Relaxed structures from a DFT study of these cases:
- Mo(CO)6 adsorbed on a full inhibitor layer of trimethoxy(propyl)silane (bound by Si(nPr)(OMe)3 → SiC5H13O2* + CH2O* + ½ H2; 2.0 per nm²) on bare W(110)
- the reaction [C5H13O2Si]* + Mo(CO)6 → [C5H13O2Si]Mo(CO)5* + CO at a full inhibitor layer of trimethoxy(propyl)silane (bound by Si(nPr)(OMe)3 → SiC5H13O2* + CH2O* + ½ H2; 2.0 per nm²) on bare W(110)
- the reaction Mo(CO)6 → Mo(CO)5* + CO* at a full inhibitor layer of trimethoxy(propyl)silane (bound by Si(nPr)(OMe)3 → SiC5H13O2* + CH2O* + ½ H2; 2.0 per nm²) on bare W(110)
- Mo(CO)6 adsorbed on a full inhibitor layer of trimethoxy(propyl)silane (bound by Si(nPr)(OMe)3 → SiC5H13O2* + CH2O* + ½ H2; 2.0 per nm²), less one molecule per cell, on bare W(110)
- the reaction Mo(CO)6 → Mo(CO)5* + CO* at a full inhibitor layer of trimethoxy(propyl)silane (bound by Si(nPr)(OMe)3 → SiC5H13O2* + CH2O* + ½ H2; 2.0 per nm²), less one molecule per cell, on bare W(110)

They can include metastable forms and reference structures, such as a clean host or a free molecule. Learned potentials proposed many of the starting structures, and made any amorphous part.

A slab (C24H45MoO15Si3W84), relaxed in r2SCAN+rVV10 with the first 42 atoms held:
172
Lattice="12.9382 0 0 -5.9863 11.47 0 0 0 30" pbc="T T F"
W 3.862 0.273 6
W 11.586 0.819 6
W 6.373 1.365 6
W 1.159 1.912 6
W 8.883 2.458 6
W 3.669 3.004 6
W -1.545 3.55 6
W 6.179 4.096 6
W 0.965 4.643 6
W 8.69 5.189 6
W 3.476 5.735 6
W -1.738 6.281 6
W 5.986 6.827 6
W 0.772 7.374 6
W 8.497 7.92 6
W 3.283 8.466 6
W -1.931 9.012 6
W 5.793 9.558 6
W 0.579 10.104 6
W -4.635 10.651 6
W 3.09 11.197 6
W 0 0 8.235
W 7.724 0.546 8.235
W 2.51 1.092 8.235
W 10.235 1.639 8.235
W 5.021 2.185 8.235
W -0.193 2.731 8.235
W 7.531 3.277 8.235
W 2.317 3.823 8.235
W 10.042 4.37 8.235
W 4.828 4.916 8.235
W -0.386 5.462 8.235
W 7.338 6.008 8.235
W 2.124 6.554 8.235
W -3.09 7.101 8.235
W 4.635 7.647 8.235
W -0.579 8.193 8.235
W 7.145 8.739 8.235
W 1.931 9.285 8.235
W -3.283 9.832 8.235
W 4.441 10.378 8.235
W -0.772 10.924 8.235
W 11.593 0.816 10.45
W 5.996 6.82 10.44
W -4.621 10.643 10.416
W 3.87 0.276 10.481
W 6.376 1.366 10.48
W 1.152 1.925 10.474
W 8.872 2.466 10.475
W 3.672 2.994 10.478
W -1.551 3.522 10.495
W 6.17 4.103 10.492
W 0.961 4.652 10.459
W 8.697 5.186 10.493
W 3.48 5.731 10.495
W -1.74 6.276 10.467
W 0.807 7.373 10.457
W 8.498 7.906 10.476
W 3.271 8.469 10.485
W -1.931 9.002 10.466
W 5.777 9.562 10.459
W 0.57 10.112 10.476
W 3.085 11.201 10.493
W 7.706 0.533 12.622
W 4.806 4.95 12.64
W -0.358 5.418 12.6
W -0.538 8.127 12.589
W 7.178 8.745 12.613
W -3.298 9.827 12.628
W 6.978 11.406 12.554
W 2.457 1.066 12.662
W 10.19 1.624 12.739
W 5.001 2.175 12.703
W -0.201 2.737 12.691
W 7.494 3.284 12.668
W 2.323 3.804 12.706
W 10.088 4.416 12.652
W 7.325 6.029 12.711
W -3.059 7.17 12.725
W 4.589 7.686 12.655
W 1.924 9.32 12.686
W 4.477 10.411 12.69
W -0.79 10.922 12.663
W 2.131 6.5 12.758
O 11.671 1.801 14.326
C -1.95 8.557 14.335
O -2.039 10 14.29
C 11.687 0.36 14.361
O 8.519 6.574 14.409
C 7.387 7.393 14.471
H 12.77 0.061 14.578
H -0.833 8.332 14.557
H 7.65 8.494 14.623
O 2.534 1.032 14.846
Si 9.265 2.685 14.846
Si 3.485 8.005 14.849
O 2.296 9.294 14.843
O 4.73 2.369 14.898
Si 3.011 2.721 14.854
O 7.626 3.176 14.906
O 9.999 4.248 14.867
O 2.385 6.687 15.025
H -2.453 8.17 15.225
H 5.166 11.455 15.239
H 6.707 7.09 15.27
H -4.318 10.748 15.42
H 6.147 4.435 15.541
H -0.999 4.298 15.599
H -1.892 5.839 15.592
H 1.03 10.679 15.644
H 4.793 0.429 15.652
H 6.321 1.345 15.657
H 0.424 6.912 15.663
C 5.247 1.408 15.824
C -1.973 4.767 15.777
H 0.494 9.007 15.84
C 1.982 0.22 15.868
C 7.124 4.096 15.885
C 1.364 9.665 15.854
H 7.801 4.947 15.981
C 1.366 6.465 15.993
H 1.218 5.389 16.087
H 5.283 8.939 16.139
H 3.227 11.461 16.249
H 1.124 0.715 16.336
C 4.38 8.411 16.482
H 2.74 0.011 16.631
C 9.661 2.068 16.589
H 10.751 1.993 16.67
C 2.621 3.104 16.673
H 1.556 3.366 16.734
H 3.446 5.09 16.716
H 5.046 1.742 16.846
H 7.022 3.573 16.84
H -2.295 4.589 16.805
H 1.84 9.623 16.836
H 5.295 6.492 16.889
O -4.187 8.632 16.909
C 9.011 0.756 17.007
H 7.924 0.875 17.023
H 1.667 6.885 16.957
H 3.807 9.162 17.04
H 2.724 2.18 17.255
H 9.362 2.859 17.291
H 4.518 3.869 17.337
C 3.469 4.186 17.327
C 4.787 7.295 17.437
C -3.479 8.699 17.804
H 3.89 6.842 17.863
O -0.255 10.855 18.142
H 6.599 8.221 18.167
H 10.558 0.075 18.369
C 9.482 0.27 18.373
O -0.619 6.311 18.36
C 5.682 7.786 18.569
C -0.998 10.11 18.592
H 2.991 10.818 18.674
C 3.018 4.483 18.753
H 2.002 4.887 18.761
C -1.206 7.204 18.768
H 9.285 1.021 19.142
H 5.178 8.562 19.153
H 3.672 5.198 19.256
H 5.96 6.978 19.251
H 3.007 3.567 19.35
Mo -2.299 8.792 19.471
C -3.444 10.381 20.1
C -3.581 7.476 20.398
O -4.097 11.268 20.404
O 8.659 6.734 20.913
C -1.174 8.858 21.195
O -0.561 8.889 22.158

A slab (C24H45MoO15Si3W84), relaxed in r2SCAN+rVV10 with the first 42 atoms held:
172
Lattice="12.9382 0 0 -5.9863 11.47 0 0 0 30" pbc="T T F"
W 3.862 0.273 6
W 11.586 0.819 6
W 6.373 1.365 6
W 1.159 1.912 6
W 8.883 2.458 6
W 3.669 3.004 6
W -1.545 3.55 6
W 6.179 4.096 6
W 0.965 4.643 6
W 8.69 5.189 6
W 3.476 5.735 6
W -1.738 6.281 6
W 5.986 6.827 6
W 0.772 7.374 6
W 8.497 7.92 6
W 3.283 8.466 6
W -1.931 9.012 6
W 5.793 9.558 6
W 0.579 10.104 6
W -4.635 10.651 6
W 3.09 11.197 6
W 0 0 8.235
W 7.724 0.546 8.235
W 2.51 1.092 8.235
W 10.235 1.639 8.235
W 5.021 2.185 8.235
W -0.193 2.731 8.235
W 7.531 3.277 8.235
W 2.317 3.823 8.235
W 10.042 4.37 8.235
W 4.828 4.916 8.235
W -0.386 5.462 8.235
W 7.338 6.008 8.235
W 2.124 6.554 8.235
W -3.09 7.101 8.235
W 4.635 7.647 8.235
W -0.579 8.193 8.235
W 7.145 8.739 8.235
W 1.931 9.285 8.235
W -3.283 9.832 8.235
W 4.441 10.378 8.235
W -0.772 10.924 8.235
W 5.997 6.821 10.441
W -4.62 10.644 10.419
W 3.867 0.277 10.485
W 11.592 0.814 10.451
W 6.375 1.365 10.477
W 1.15 1.923 10.479
W 8.872 2.466 10.47
W 3.672 2.995 10.473
W -1.553 3.521 10.497
W 6.173 4.106 10.488
W 0.957 4.651 10.454
W 8.698 5.187 10.498
W 3.482 5.734 10.488
W -1.742 6.277 10.47
W 0.804 7.375 10.458
W 8.499 7.907 10.481
W 3.271 8.468 10.484
W -1.93 9.002 10.471
W 5.778 9.559 10.462
W 0.567 10.112 10.476
W 3.084 11.197 10.49
W 7.708 0.529 12.616
W 4.807 4.953 12.636
W -0.366 5.416 12.596
W -0.541 8.134 12.597
W 7.179 8.74 12.622
W -3.301 9.832 12.638
W -5.951 11.407 12.557
W 2.46 1.077 12.679
W 10.2 1.614 12.72
W 5.008 2.177 12.686
W -0.206 2.731 12.701
W 7.503 3.286 12.658
W 2.316 3.817 12.673
W 10.088 4.408 12.66
W 7.327 6.035 12.72
W -3.056 7.171 12.734
W 4.586 7.681 12.656
W 1.929 9.318 12.686
W 4.478 10.407 12.687
W -0.794 10.925 12.668
W 2.113 6.509 12.75
C 11.669 0.319 14.34
O 11.637 1.762 14.338
O -2.064 10.012 14.299
O 8.537 6.562 14.414
C -1.968 8.569 14.353
C 7.417 7.399 14.497
H 12.759 0.028 14.558
H -0.849 8.368 14.574
H 7.695 8.493 14.657
Si 9.217 2.631 14.828
Si 3.107 2.799 14.803
Si 3.465 7.929 14.85
O 2.373 9.29 14.842
O 2.623 1.121 14.891
O 4.807 2.406 14.896
O 7.599 3.177 14.898
O 9.985 4.171 14.897
O 2.272 6.675 14.986
H 5.166 11.385 15.216
H 6.275 4.669 15.306
H 6.732 7.087 15.289
H -2.468 8.185 15.25
H 4.796 0.438 15.589
H 6.368 1.275 15.562
H -0.993 4.171 15.564
H -4.274 10.922 15.606
H -1.892 5.705 15.714
H 0.517 7.528 15.703
H 0.598 9.873 15.711
C 5.307 1.384 15.775
C 7.093 4.159 15.815
C -1.961 4.62 15.813
H 0.648 5.759 15.814
H 1.911 11.061 15.766
C 1.891 0.483 15.915
C 1.194 6.697 15.914
C 1.671 9.998 15.858
H 0.933 0.985 16.094
H 7.873 4.879 16.068
H 4.982 5.965 16.237
H 9.575 0.723 16.324
H 2.598 4.594 16.31
H 5.173 8.576 16.449
C 9.621 1.805 16.489
H 1.507 3.263 16.549
C 2.576 3.514 16.474
C 4.263 7.976 16.566
H 10.679 2.012 16.689
H 6.719 3.656 16.708
H 2.474 0.488 16.842
H 5.161 1.692 16.813
H -2.252 4.359 16.833
H 1.963 9.636 16.846
H 1.59 6.791 16.931
C 4.624 6.578 17.073
H 3.657 8.499 17.316
H 3.721 6.077 17.428
O -1.343 9.973 17.387
O 6.851 10.15 17.402
H 7.74 1.88 17.551
C 8.79 2.134 17.73
C 3.279 3.202 17.798
H 4.312 3.567 17.752
H 6.591 7.053 17.825
H 8.81 3.21 17.933
H 3.346 2.122 17.965
C -2.229 9.685 18.049
O 9.224 6.207 18.08
C 7.713 9.77 18.051
C 5.666 6.594 18.183
H 5.908 5.587 18.536
C -3.734 7.263 18.515
H 9.25 0.296 18.782
H 2.498 4.919 18.875
C 9.287 1.375 18.956
C 2.568 3.834 18.991
H 5.317 7.177 19.04
H 1.55 3.447 19.078
H 10.325 1.635 19.179
Mo -3.742 9.149 19.329
H 8.686 1.595 19.842
H 3.086 3.627 19.93
C -3.725 11.047 20.119
O 2.271 0.64 20.537
C 7.731 8.573 20.65
C -2.32 8.57 20.69
O 6.918 8.249 21.383
O -1.532 8.249 21.452

A slab (C18H45O9Si3W84), relaxed in r2SCAN+rVV10 with the first 42 atoms held:
159
Lattice="12.9382 0 0 -5.9863 11.47 0 0 0 27.5" pbc="T T F"
W 3.862 0.273 6
W 11.586 0.819 6
W 6.373 1.365 6
W 1.159 1.912 6
W 8.883 2.458 6
W 3.669 3.004 6
W -1.545 3.55 6
W 6.179 4.096 6
W 0.965 4.643 6
W 8.69 5.189 6
W 3.476 5.735 6
W -1.738 6.281 6
W 5.986 6.827 6
W 0.772 7.374 6
W 8.497 7.92 6
W 3.283 8.466 6
W -1.931 9.012 6
W 5.793 9.558 6
W 0.579 10.104 6
W -4.635 10.651 6
W 3.09 11.197 6
W 0 0 8.235
W 7.724 0.546 8.235
W 2.51 1.092 8.235
W 10.235 1.639 8.235
W 5.021 2.185 8.235
W -0.193 2.731 8.235
W 7.531 3.277 8.235
W 2.317 3.823 8.235
W 10.042 4.37 8.235
W 4.828 4.916 8.235
W -0.386 5.462 8.235
W 7.338 6.008 8.235
W 2.124 6.554 8.235
W -3.09 7.101 8.235
W 4.635 7.647 8.235
W -0.579 8.193 8.235
W 7.145 8.739 8.235
W 1.931 9.285 8.235
W -3.283 9.832 8.235
W 4.441 10.378 8.235
W -0.772 10.924 8.235
W 5.997 6.821 10.44
W -4.62 10.644 10.418
W 3.867 0.277 10.485
W 11.591 0.815 10.451
W 6.375 1.365 10.477
W 1.15 1.924 10.479
W 8.873 2.467 10.472
W 3.672 2.994 10.473
W -1.552 3.521 10.498
W 6.172 4.105 10.487
W 0.958 4.651 10.454
W 8.698 5.188 10.497
W 3.482 5.734 10.488
W -1.741 6.277 10.47
W 0.804 7.374 10.458
W 8.499 7.907 10.48
W 3.271 8.468 10.485
W -1.93 9.002 10.47
W 5.778 9.56 10.46
W 0.568 10.111 10.476
W 3.084 11.198 10.491
W 7.707 0.529 12.616
W 4.806 4.951 12.635
W -0.365 5.416 12.598
W -0.54 8.134 12.598
W 7.179 8.742 12.619
W -3.302 9.833 12.636
W 6.983 11.407 12.555
W 2.454 1.076 12.68
W 10.197 1.617 12.727
W 5.003 2.173 12.688
W -0.208 2.735 12.704
W 7.499 3.285 12.654
W 2.316 3.815 12.675
W 10.087 4.411 12.664
W 7.327 6.033 12.717
W -3.054 7.172 12.734
W 4.59 7.681 12.654
W 1.929 9.316 12.688
W 4.479 10.409 12.688
W -0.793 10.925 12.666
W 2.116 6.508 12.753
C 11.679 0.333 14.346
O 11.64 1.774 14.344
O -2.059 10.016 14.295
O 8.534 6.565 14.411
C -1.963 8.571 14.352
C 7.414 7.402 14.489
H 12.77 0.047 14.56
H -0.843 8.369 14.573
H 7.693 8.496 14.65
Si 9.21 2.628 14.831
Si 3.096 2.781 14.805
O 2.594 1.111 14.903
O 4.797 2.38 14.901
O 7.585 3.156 14.894
O 9.96 4.177 14.896
Si 3.482 7.938 14.851
O 2.381 9.293 14.851
O 2.295 6.679 14.994
H 5.171 11.398 15.218
H 6.24 4.63 15.294
H 6.73 7.092 15.28
H -2.461 8.196 15.253
H 6.344 1.212 15.527
H 4.748 0.43 15.643
H -4.315 10.913 15.629
H -1.95 5.752 15.674
H 0.531 7.514 15.707
C 5.297 1.364 15.783
C 7.072 4.14 15.801
H -1.091 4.191 15.753
H 0.681 5.748 15.824
H 0.615 9.852 15.759
H 1.904 11.069 15.751
C -2.063 4.683 15.861
C 1.218 6.692 15.922
C 1.692 10.003 15.871
C 1.895 0.462 15.951
H 7.841 4.879 16.036
H 0.962 0.988 16.184
H 5.048 6.007 16.188
H 9.613 0.743 16.343
H 2.655 4.612 16.286
H 5.196 8.629 16.441
C 9.617 1.826 16.505
C 2.596 3.535 16.468
H 1.52 3.323 16.556
C 4.304 7.999 16.56
H 10.662 2.072 16.724
H 6.714 3.646 16.705
H 2.524 0.426 16.844
H 5.209 1.703 16.817
H 10.48 4.519 16.868
H 1.612 6.793 16.939
H 2.021 9.668 16.857
C 4.712 6.605 17.044
H 3.69 8.492 17.324
H 3.827 6.085 17.421
H 7.709 1.851 17.52
C 8.749 2.126 17.728
H 4.344 3.559 17.727
H 6.709 7.078 17.742
C 3.303 3.221 17.788
H 8.739 3.201 17.939
H 3.342 2.142 17.967
C 5.791 6.62 18.119
H 6.036 5.61 18.461
H 9.218 0.294 18.785
H 2.574 4.973 18.844
C 9.228 1.372 18.963
C 2.624 3.89 18.979
H 5.468 7.199 18.988
H 1.598 3.529 19.089
H 10.254 1.652 19.215
H 8.6 1.576 19.833
H 3.153 3.692 19.914

A slab (C24H45MoO15Si3W84), relaxed in r2SCAN+rVV10 with the first 42 atoms held:
172
Lattice="12.9382 0 0 -5.9863 11.47 0 0 0 30" pbc="T T F"
W 3.862 0.273 6
W 11.586 0.819 6
W 6.373 1.365 6
W 1.159 1.912 6
W 8.883 2.458 6
W 3.669 3.004 6
W -1.545 3.55 6
W 6.179 4.096 6
W 0.965 4.643 6
W 8.69 5.189 6
W 3.476 5.735 6
W -1.738 6.281 6
W 5.986 6.827 6
W 0.772 7.374 6
W 8.497 7.92 6
W 3.283 8.466 6
W -1.931 9.012 6
W 5.793 9.558 6
W 0.579 10.104 6
W -4.635 10.651 6
W 3.09 11.197 6
W 0 0 8.235
W 7.724 0.546 8.235
W 2.51 1.092 8.235
W 10.235 1.639 8.235
W 5.021 2.185 8.235
W -0.193 2.731 8.235
W 7.531 3.277 8.235
W 2.317 3.823 8.235
W 10.042 4.37 8.235
W 4.828 4.916 8.235
W -0.386 5.462 8.235
W 7.338 6.008 8.235
W 2.124 6.554 8.235
W -3.09 7.101 8.235
W 4.635 7.647 8.235
W -0.579 8.193 8.235
W 7.145 8.739 8.235
W 1.931 9.285 8.235
W -3.283 9.832 8.235
W 4.441 10.378 8.235
W -0.772 10.924 8.235
W 3.672 2.988 10.443
W -4.632 10.656 10.396
W 3.877 0.274 10.478
W 11.575 0.816 10.48
W 6.368 1.368 10.474
W 1.16 1.923 10.491
W 8.87 2.451 10.474
W -1.541 3.553 10.465
W 6.177 4.099 10.473
W 0.955 4.659 10.458
W 8.678 5.185 10.478
W 3.49 5.72 10.462
W -1.735 6.291 10.505
W 5.982 6.837 10.463
W 0.8 7.368 10.465
W 8.503 7.904 10.469
W 3.288 8.48 10.511
W -1.938 9.018 10.453
W 5.793 9.564 10.47
W 0.586 10.103 10.513
W 3.09 11.181 10.491
W 2.5 1.076 12.617
W 10.002 4.345 12.606
W 4.818 4.921 12.59
W 2.187 6.54 12.629
W 7.209 8.755 12.57
W -3.315 9.845 12.603
W -5.969 11.438 12.641
W 7.706 0.539 12.685
W 10.148 1.673 12.654
W 5.003 2.202 12.68
W -0.265 2.684 12.666
W 7.471 3.293 12.717
W 2.301 3.821 12.734
W 7.333 6.009 12.701
W -3.065 7.211 12.687
W 4.623 7.621 12.704
W -0.454 8.153 12.69
W -0.764 10.932 12.667
W -0.432 5.397 12.782
W 1.964 9.332 12.814
W 4.519 10.36 12.765
C 0.749 7.228 14.016
C 0.9 3.965 14.192
O -2.155 10.138 14.247
O -0.224 1.214 14.296
O 8.535 6.603 14.345
C -2.133 8.693 14.323
C -1.837 5.252 14.356
C 7.401 7.408 14.43
C 11.963 0.033 14.573
H -1.091 8.434 14.646
H 7.658 8.515 14.571
O 10.058 4.613 14.68
H 10.957 0.24 14.914
O 2.447 1.268 14.853
Si 8.315 1.626 14.931
O 9.987 1.932 14.899
O 4.83 2.213 14.858
Si 3.198 2.817 14.876
O 7.607 3.182 14.879
O 1.493 6.736 14.944
O 4.44 7.584 14.909
Si 4.015 9.235 14.996
H 5.981 0.548 15.116
O 2.331 9.337 15.105
H -2.735 8.335 15.16
H 3.873 5.663 15.303
H 6.753 7.109 15.25
H 6.519 10.913 15.307
O 0.573 3.968 15.399
C 5.162 1.051 15.637
H -4.22 10.972 15.633
H 4.333 0.355 15.68
H -1.321 2.903 15.724
H 6.404 4.627 15.663
C 7.372 4.175 15.888
H 8.161 4.922 15.853
C 4.208 6.542 15.856
C 1.926 0.529 15.963
C 10.745 2.349 16.049
H 0.501 9.614 15.982
Mo -0.346 5.855 16.072
C 1.473 9.201 16.249
H 0.987 0.976 16.289
H 7.396 0.045 16.427
H 5.133 6.32 16.393
H 6.794 9.363 16.392
H 1.358 8.156 16.516
H 5.467 1.36 16.63
H 11.067 1.468 16.612
C 2.97 3.481 16.641
H 2.667 4.526 16.551
H 3.43 6.835 16.563
C 8.085 0.852 16.652
H 10.12 2.974 16.675
C 4.662 9.658 16.735
H 9.042 0.344 16.815
H 2.643 0.532 16.787
C -1.015 7.528 16.769
H 7.351 3.697 16.864
H 4.636 10.742 16.88
H 2.082 2.998 17.058
H 5.076 3.627 17.139
C -1.839 5.28 17.14
H 1.886 9.752 17.09
C 6.045 9.151 17.16
H 6.03 8.063 17.259
O -1.416 8.472 17.334
H 3.923 9.261 17.445
C 4.134 3.366 17.629
O 10.182 5.071 17.828
C 0.591 5.842 17.797
H 6.769 2.09 17.897
C 7.639 1.438 18.01
H 4.24 2.326 17.954
H 8.996 3.117 18.382
H 6.567 10.857 18.39
C 6.5 9.768 18.476
H 7.279 0.591 18.607
H 3.876 5.297 18.59
C 8.706 2.161 18.817
H 7.479 9.392 18.777
H 9.609 1.551 18.911
C 3.947 4.242 18.862
O 1.045 5.856 18.864
H 5.791 9.547 19.277
H 3.026 3.989 19.389
H 4.781 4.127 19.558
H 8.342 2.365 19.826

A slab (C18H45O9Si3W84), relaxed in r2SCAN+rVV10 with the first 42 atoms held:
159
Lattice="12.9382 0 0 -5.9863 11.47 0 0 0 27.5" pbc="T T F"
W 3.862 0.273 6
W 11.586 0.819 6
W 6.373 1.365 6
W 1.159 1.912 6
W 8.883 2.458 6
W 3.669 3.004 6
W -1.545 3.55 6
W 6.179 4.096 6
W 0.965 4.643 6
W 8.69 5.189 6
W 3.476 5.735 6
W -1.738 6.281 6
W 5.986 6.827 6
W 0.772 7.374 6
W 8.497 7.92 6
W 3.283 8.466 6
W -1.931 9.012 6
W 5.793 9.558 6
W 0.579 10.104 6
W -4.635 10.651 6
W 3.09 11.197 6
W 0 0 8.235
W 7.724 0.546 8.235
W 2.51 1.092 8.235
W 10.235 1.639 8.235
W 5.021 2.185 8.235
W -0.193 2.731 8.235
W 7.531 3.277 8.235
W 2.317 3.823 8.235
W 10.042 4.37 8.235
W 4.828 4.916 8.235
W -0.386 5.462 8.235
W 7.338 6.008 8.235
W 2.124 6.554 8.235
W -3.09 7.101 8.235
W 4.635 7.647 8.235
W -0.579 8.193 8.235
W 7.145 8.739 8.235
W 1.931 9.285 8.235
W -3.283 9.832 8.235
W 4.441 10.378 8.235
W -0.772 10.924 8.235
W 6.001 6.823 10.437
W -4.625 10.64 10.41
W 3.885 0.267 10.468
W 11.589 0.813 10.453
W 6.367 1.369 10.485
W 1.136 1.926 10.454
W 8.865 2.467 10.474
W 3.662 2.997 10.481
W -1.561 3.528 10.491
W 6.166 4.099 10.495
W 0.972 4.64 10.482
W 8.695 5.188 10.498
W 3.485 5.73 10.485
W -1.734 6.274 10.47
W 0.805 7.373 10.458
W 8.503 7.91 10.485
W 3.276 8.47 10.486
W -1.928 9.002 10.471
W 5.779 9.565 10.467
W 0.577 10.11 10.476
W 3.084 11.2 10.494
W 7.71 0.529 12.63
W 2.455 1.102 12.598
W 4.815 4.928 12.603
W -0.394 5.433 12.602
W 4.598 7.682 12.648
W -0.535 8.129 12.601
W 7.183 8.75 12.624
W -3.308 9.862 12.65
W -5.943 11.408 12.587
W 10.186 1.624 12.711
W -0.222 2.736 12.667
W 7.471 3.277 12.665
W 2.303 3.81 12.702
W 10.075 4.419 12.661
W 7.334 6.037 12.715
W 2.109 6.522 12.722
W -3.054 7.182 12.739
W 1.943 9.324 12.687
W 4.495 10.405 12.702
W -0.788 10.92 12.654
W 4.988 2.153 12.764
O 11.642 1.807 14.314
O -2.012 10.003 14.275
C 11.737 0.374 14.371
O 8.536 6.573 14.413
C -1.944 8.56 14.351
C 7.409 7.4 14.49
H 12.828 0.138 14.64
H -0.825 8.34 14.574
H 7.684 8.495 14.647
Si 9.19 2.647 14.818
H 2.329 4.465 14.781
Si 3.491 7.903 14.846
Si 2.966 1.965 14.879
O 7.568 3.19 14.899
O 9.947 4.192 14.894
O 2.428 9.289 14.852
O 4.731 2.093 14.964
O 2.257 6.686 14.958
H 5.188 11.447 15.217
H 6.727 7.09 15.283
H -2.442 8.209 15.261
H 6.197 4.637 15.353
C 2.422 3.651 15.543
H -4.159 10.763 15.528
H 6.485 1.295 15.638
H 5.097 0.179 15.701
H -1.072 4.176 15.666
H -1.936 5.739 15.691
H 0.611 5.759 15.732
C 7.062 4.165 15.824
C -2.038 4.663 15.838
H 0.533 7.531 15.756
H 0.654 9.76 15.8
H 1.911 11.006 15.841
C 5.422 1.211 15.854
H 1.399 3.508 15.907
C 1.188 6.669 15.897
C 1.727 9.932 15.91
H 7.823 4.92 16.028
H 5.814 9.329 16.017
O 2.618 1.077 16.246
H 9.55 0.736 16.292
C -3.752 11.208 16.443
C 9.61 1.815 16.471
H 4.344 3.838 16.535
H 10.674 2.009 16.649
H 3.384 5.289 16.59
H 4.897 7.041 16.65
C 4.265 7.936 16.577
H 6.755 3.659 16.74
C 3.322 4.202 16.667
C 5.113 9.18 16.848
H -2.895 10.603 16.761
H 5.21 1.507 16.886
H 10.552 4.456 16.854
H 1.592 6.667 16.913
H 2.075 9.556 16.876
H 4.467 10.067 16.854
H -4.515 11.178 17.227
H 3.509 7.823 17.367
H 7.757 1.887 17.584
C 8.813 2.131 17.737
H 8.846 3.203 17.958
C 2.814 3.818 18.052
H 2.751 2.734 18.156
H 1.813 4.226 18.223
H 6.579 8.269 18.155
C 5.881 9.11 18.162
H 6.454 10.022 18.343
H 9.284 0.272 18.747
H 3.471 4.207 18.834
C 9.338 1.348 18.936
H 5.201 8.967 19.006
H 10.385 1.593 19.132
H 8.766 1.559 19.842
